Relaxed surfaces of KCr22S36 (P-1)

Miller indices refer to the conventional cell with roughly a = 6.0 Å, b = 10.3 Å, c = 18.9 Å, alpha = 90.0°, beta = 90.0°, gamma = 90.0°. A slab's termination, or an adsorbate's site, needn't be the most stable one. Unless it was free, the lattice is the bulk crystal's, which may come from another functional.

A (001) slab (44 Cr, 2 K and 72 S atoms, net moment 110 μB), relaxed in r2SCAN:
118
Lattice="10.3174 0 0 0.0224 11.9164 0 0 0 34.6291" pbc="T T F"
K 10.285 11.835 8.013
S 3.438 1.865 10.355
S 10.209 1.879 10.392
S 6.829 1.97 10.352
S 5.05 4.847 10.364
S 8.611 4.856 10.371
S 1.67 4.953 10.355
S 3.448 7.835 10.359
S 10.221 7.834 10.371
S 6.829 7.932 10.398
S 5.067 10.81 10.351
S 8.612 10.806 10.396
S 1.688 10.895 10.394
Cr 6.825 5.863 11.414
Cr 1.696 2.922 11.483
Cr 1.683 8.821 11.497
Cr 6.809 11.851 11.482
Cr 5.1 2.884 11.694
Cr 8.526 2.909 11.72
Cr 3.385 5.883 11.688
Cr 10.284 5.879 11.71
Cr 8.559 8.839 11.729
Cr 5.09 8.871 11.707
Cr 3.428 11.833 11.717
Cr 10.287 11.835 11.764
S 5.155 0.885 13.031
S 8.477 0.888 13.035
S 1.678 0.983 13.033
S 0.009 3.854 13.027
S 3.331 3.864 13.023
S 6.817 3.968 13.006
S 5.178 6.83 12.998
S 8.488 6.823 13.016
S 1.68 6.93 13.041
S 3.332 9.818 13.041
S 10.33 9.806 13.049
S 6.833 9.927 13.024
Cr 6.828 5.882 14.442
Cr 1.666 2.895 14.459
Cr 1.673 8.853 14.477
Cr 6.849 11.837 14.46
S 6.767 1.82 15.963
S 0.047 1.919 15.995
S 3.339 1.984 15.971
S 1.639 4.794 15.995
S 5.204 4.886 15.96
S 8.483 4.968 15.986
S 6.776 7.775 15.957
S 0.057 7.875 16.001
S 3.351 7.941 15.972
S 1.652 10.755 16.001
S 5.217 10.844 15.965
S 8.499 10.927 15.987
Cr 8.517 2.892 17.131
Cr 3.415 5.882 17.136
Cr 8.525 8.85 17.126
Cr 3.43 11.844 17.142
Cr 5.105 2.899 17.315
Cr 10.269 5.874 17.315
Cr 5.116 8.857 17.315
Cr 10.281 11.84 17.315
Cr 1.693 2.906 17.498
Cr 6.802 5.87 17.487
Cr 1.707 8.864 17.503
Cr 6.818 11.832 17.493
S 1.727 0.83 18.644
S 8.571 1.003 18.634
S 10.163 3.879 18.634
S 1.733 6.787 18.642
S 8.58 6.959 18.629
S 10.176 9.839 18.629
S 5.006 0.912 18.669
S 6.871 3.814 18.658
S 3.443 3.977 18.667
S 5.016 6.87 18.664
S 6.881 9.773 18.657
S 3.457 9.939 18.672
Cr 8.544 2.902 20.171
Cr 3.383 5.877 20.169
Cr 8.56 8.861 20.152
Cr 3.405 11.832 20.187
S 3.393 1.829 21.623
S 6.879 1.934 21.607
S 10.201 1.943 21.602
S 8.532 4.815 21.596
S 1.733 4.91 21.594
S 5.055 4.913 21.598
S 3.399 7.787 21.605
S 6.9 7.896 21.588
S 10.219 7.908 21.58
S 8.552 10.784 21.588
S 1.745 10.891 21.613
S 5.054 10.884 21.631
Cr 1.684 2.889 22.909
Cr 5.11 2.914 22.935
Cr 6.805 5.881 22.912
Cr 10.263 5.879 22.865
Cr 5.142 8.843 22.922
Cr 1.674 8.875 22.9
Cr 6.847 11.83 22.941
Cr 10.266 11.835 22.919
Cr 8.514 2.875 23.146
Cr 3.423 5.863 23.147
Cr 8.549 8.892 23.132
Cr 3.407 11.851 23.215
S 10.318 3.919 24.237
S 8.544 6.819 24.235
S 1.62 6.908 24.233
S 3.403 9.782 24.231
S 8.54 0.844 24.274
S 1.598 0.941 24.259
S 5.159 0.95 24.266
S 3.381 3.828 24.277
S 6.772 3.933 24.274
S 5.165 6.904 24.278
S 6.784 9.879 24.27
S 10.329 9.88 24.258
K 10.265 5.879 26.616

A (101) slab (44 Cr, 2 K and 72 S atoms, net moment 110 μB), relaxed in r2SCAN with the first 42 atoms held:
118
Lattice="10.3174 0 0 -0.0481 19.9545 0 0 0 27.0414" pbc="T T F"
Cr 1.69 2.711 11.732
Cr 5.155 2.766 11.704
Cr 8.534 2.924 11.775
S 1.648 9.547 11.774
S 8.601 9.508 11.854
S 5.041 9.581 11.872
Cr 6.809 13.702 12.082
S 10.239 1.168 12.25
S 6.913 1.18 12.256
S 8.557 18.021 12.281
S 3.42 1.175 12.375
S 1.714 17.984 12.444
S 4.994 18.03 12.373
Cr 3.396 16.279 12.865
Cr 10.247 16.444 12.924
Cr 6.781 16.609 12.984
S 8.463 14.905 13.404
S 6.804 11.759 13.474
S 5.182 14.859 13.475
S -0.015 11.767 13.599
S 3.311 11.754 13.592
S 1.619 14.868 13.568
Cr 3.367 19.186 13.766
S 1.623 3.426 13.995
S 5.184 3.353 13.976
S 8.577 3.387 14.075
Cr 1.69 10.011 14.074
Cr 5.07 10.168 14.144
Cr 8.534 10.223 14.117
Cr 6.866 1.842 14.596
Cr 10.282 1.798 14.569
S 6.82 8.638 14.589
Cr 3.392 2.101 14.702
S 3.419 8.585 14.698
S 10.202 8.645 14.707
Cr 1.646 12.853 14.929
S 1.766 0.31 15.108
S 5.07 0.316 15.112
S 3.422 17.179 15.134
S 8.563 0.25 15.189
S 10.143 17.115 15.222
S 6.847 17.118 15.295
S 6.795 13.224 7.616
S 0.063 13.495 7.899
S 3.239 13.486 7.885
S 1.668 4.837 8.197
S 5.184 4.787 8.176
S 8.595 4.984 8.282
Cr 1.668 11.817 8.493
Cr 5.092 12.14 8.61
Cr 8.504 12.154 8.597
S 3.474 10.413 8.935
S 10.143 10.436 8.922
S 6.809 10.485 8.921
Cr 3.417 3.69 9.045
Cr 10.256 3.714 9.116
S 3.408 18.636 9.121
Cr 6.916 3.784 9.155
S 1.753 1.921 9.373
S 5.12 1.958 9.362
S 8.548 2.029 9.445
Cr 1.654 14.462 9.358
S 6.888 18.764 9.51
S 10.102 18.824 9.491
K 0.005 7.379 9.904
Cr 3.461 0.679 10.089
Cr 8.511 17.195 10.096
Cr 5.131 17.37 10.204
Cr 1.626 17.537 10.198
S 3.3 15.799 10.481
S 0.056 15.786 10.572
S 1.652 12.596 10.669
S 6.756 15.704 10.673
S 5.116 12.707 10.791
S 8.504 12.713 10.785
Cr 8.574 0.064 10.884
S 3.407 4.28 11.23
Cr 6.821 10.895 11.216
S 0.03 4.359 11.259
S 6.79 4.426 11.281
Cr 3.405 11.072 11.256
Cr 10.221 11.081 11.273
Cr 8.532 15.422 15.713
Cr 5.069 15.616 15.782
Cr 1.647 15.738 15.837
K 10.246 5.616 15.953
S 3.325 14.014 16.22
S 0.007 13.977 16.27
S 6.758 14.037 16.347
S 1.674 10.962 16.391
S 5.192 10.899 16.512
S 8.426 10.922 16.502
Cr 6.827 9.118 16.733
Cr 8.53 18.3 16.683
Cr 3.408 9.285 16.835
S 0.048 2.516 16.909
S 6.767 2.537 16.925
Cr 10.223 9.342 16.873
S 3.408 2.492 16.974
Cr 1.694 0.82 17.314
Cr 5.142 0.831 17.303
Cr 8.55 1.09 17.304
S 8.53 8.015 17.66
S 5.121 8.073 17.691
S 1.659 8.179 17.716
Cr 6.81 12.205 17.688
S 8.577 16.292 18.011
S 6.914 19.453 18.015
S 10.128 19.459 18.015
S 1.657 16.239 18.116
S 4.935 16.325 18.079
S 3.372 19.722 18.282
Cr 3.373 14.577 18.404
Cr -0.021 14.59 18.463
Cr 6.717 14.903 18.503
S 5.197 13.218 19.113
S 8.378 13.298 19.126
S 1.676 13.482 19.402

A (001) slab (22 Cr, 1 K and 36 S atoms, net moment 55 μB), relaxed in r2SCAN with the first 26 atoms held:
59
Lattice="5.9582 0 0 -0.0194 10.3173 0 0 0 32.0825" pbc="T T F"
S 3.965 3.337 13.426
S 1.064 5.196 13.415
S 4.13 6.762 13.415
S 0.977 8.476 13.438
S 4.041 0.04 13.45
S 1.156 1.632 13.451
Cr 0.066 3.407 14.593
Cr 3.052 8.51 14.581
Cr 3.05 5.099 14.768
Cr 0.061 10.258 14.768
Cr 0.076 6.792 14.943
Cr 3.048 1.689 14.955
S 5.123 1.723 16.098
S 1.969 3.437 16.121
S 5.035 5.003 16.121
S 2.134 6.862 16.11
S 4.943 8.567 16.085
S 2.059 10.159 16.086
Cr 0.071 3.378 17.636
Cr 3.049 8.536 17.609
S 1.121 8.528 19.029
S 3.997 10.199 19.039
S 1.038 1.731 19.062
S 4.127 3.38 19.084
S 1.034 5.035 19.069
S 4.005 6.873 19.053
S 1.005 1.658 7.838
S 4.078 3.436 7.847
S 1.1 5.044 7.849
S 1.086 8.604 7.842
S 3.974 6.823 7.854
S 4.063 10.21 7.861
Cr 3.046 1.669 8.894
Cr 0.074 6.822 8.882
Cr 0.078 3.374 9.169
Cr 3.055 5.096 9.172
Cr 3.035 8.543 9.172
Cr 0.061 10.265 9.18
S 2.103 0.006 10.491
S 4.966 1.664 10.488
S 2.097 3.31 10.484
S 5.08 5.164 10.474
S 1.977 6.821 10.477
S 5.067 8.47 10.477
Cr 3.06 1.658 11.921
Cr 0.065 6.823 11.904
Cr 0.056 10.252 20.325
Cr 3.054 1.68 20.36
Cr 3.054 5.109 20.401
Cr 0.077 6.785 20.372
Cr 0.097 3.412 20.621
Cr 3.023 8.5 20.558
S 5.009 1.607 21.708
S 2.014 6.766 21.749
S 5.083 8.519 21.691
S 2.031 10.306 21.699
S 2.135 3.375 21.75
S 5.006 5.155 21.75
K 0.065 10.234 23.978

A (100) slab (44 Cr, 2 K and 72 S atoms, net moment 110 μB), relaxed in r2SCAN with the first 41 atoms held:
118
Lattice="10.3174 0 0 -0.0593 19.0693 0 0 0 26.6712" pbc="T T F"
Cr 10.306 0.025 11.848
Cr 3.426 2.893 11.833
Cr 6.877 5.633 11.846
Cr 10.293 5.582 11.833
K 10.276 9.56 11.848
Cr 6.832 13.209 11.828
Cr 3.396 18.919 11.841
Cr 6.84 0.2 11.856
Cr 3.403 5.911 11.869
Cr 3.359 13.487 11.851
Cr 10.26 13.537 11.864
Cr 6.809 16.226 11.863
S 1.777 4.323 12.792
S 5.081 4.33 12.794
S 1.648 12.168 12.81
S 5.182 17.745 12.848
S 8.463 17.768 12.766
S 8.574 4.29 12.887
S 5.041 12.23 12.893
S 8.601 12.155 12.898
S 1.619 17.782 12.933
S 3.481 1.386 13.738
S 10.203 1.351 13.841
S 0.022 6.961 13.776
S 6.805 7.021 13.767
S 6.804 14.787 13.772
S 6.907 1.376 13.91
S 3.405 7.004 13.887
S -0.015 14.832 13.889
S 3.311 14.818 13.886
Cr 5.142 0.038 14.827
Cr 1.732 0.225 14.818
Cr 8.579 2.879 14.821
Cr 1.69 5.632 14.811
Cr 5.155 5.676 14.768
Cr 8.534 5.847 14.788
Cr 8.534 13.513 14.844
Cr 1.646 16.266 14.834
Cr 8.493 18.92 14.837
Cr 1.69 13.297 14.867
Cr 5.07 13.468 14.887
S 3.466 1.232 7.728
S 6.806 14.436 7.744
S 3.456 6.531 7.847
S 10.282 6.651 7.821
S 6.96 1.269 7.924
S 10.148 1.339 7.894
S 6.862 6.713 7.863
S 0.068 14.811 7.925
S 3.246 14.803 7.916
Cr 1.768 0.385 8.913
Cr 8.505 18.93 8.9
Cr 5.1 0.2 8.972
Cr 8.574 2.706 9.003
Cr 1.69 5.706 8.968
Cr 5.17 5.776 9.048
Cr 8.572 5.95 9.026
Cr 1.673 13.394 8.993
Cr 5.081 13.713 8.996
Cr 8.53 13.721 8.99
Cr 1.661 16.194 9.027
S 3.294 17.799 9.719
S 6.955 4.293 9.76
S 10.191 4.273 9.762
S 3.466 12.169 9.835
S 6.816 12.194 9.759
S 10.164 12.191 9.832
S 0.079 17.809 9.771
S 3.434 4.304 9.917
S 6.729 17.742 9.927
S 8.611 1.267 10.774
S 1.63 7.014 10.82
S 1.658 14.8 10.833
S 5.068 1.424 10.894
S 5.193 7.069 10.875
S 5.135 14.857 10.933
S 8.492 14.879 10.922
S 1.763 1.373 10.967
S 8.583 7.029 10.964
S 10.255 4.241 15.736
S 6.887 4.255 15.732
S 6.82 12.038 15.675
S 3.332 17.735 15.706
S 3.425 4.384 15.834
S 3.417 12.049 15.829
S 10.211 12.14 15.838
S 0.015 17.763 15.783
S 6.751 17.783 15.877
S 8.633 1.363 16.771
S 5.241 6.969 16.831
S 1.679 14.853 16.8
S 1.769 1.334 16.944
S 4.992 1.359 16.861
S 8.563 6.909 16.887
S 1.594 6.956 16.873
S 5.198 14.785 16.95
S 8.413 14.808 16.927
Cr 3.381 2.963 17.637
Cr 6.823 13.106 17.599
Cr 6.826 0.155 17.729
Cr 6.828 5.409 17.673
Cr 10.281 5.393 17.676
Cr 3.449 5.769 17.684
K 10.176 9.617 17.716
Cr 3.399 13.317 17.686
Cr 10.238 13.419 17.727
Cr 6.799 16.381 17.678
Cr 3.336 18.782 17.722
Cr -0.045 18.913 17.762
S 1.823 4.345 18.745
S 5.006 4.317 18.744
S 8.393 17.859 18.744
S 8.523 12.329 18.816
S 5.126 12.361 18.813
S 1.664 12.489 18.848
S 5.214 17.777 18.77
S 8.565 4.708 18.941
S 1.636 17.936 18.915
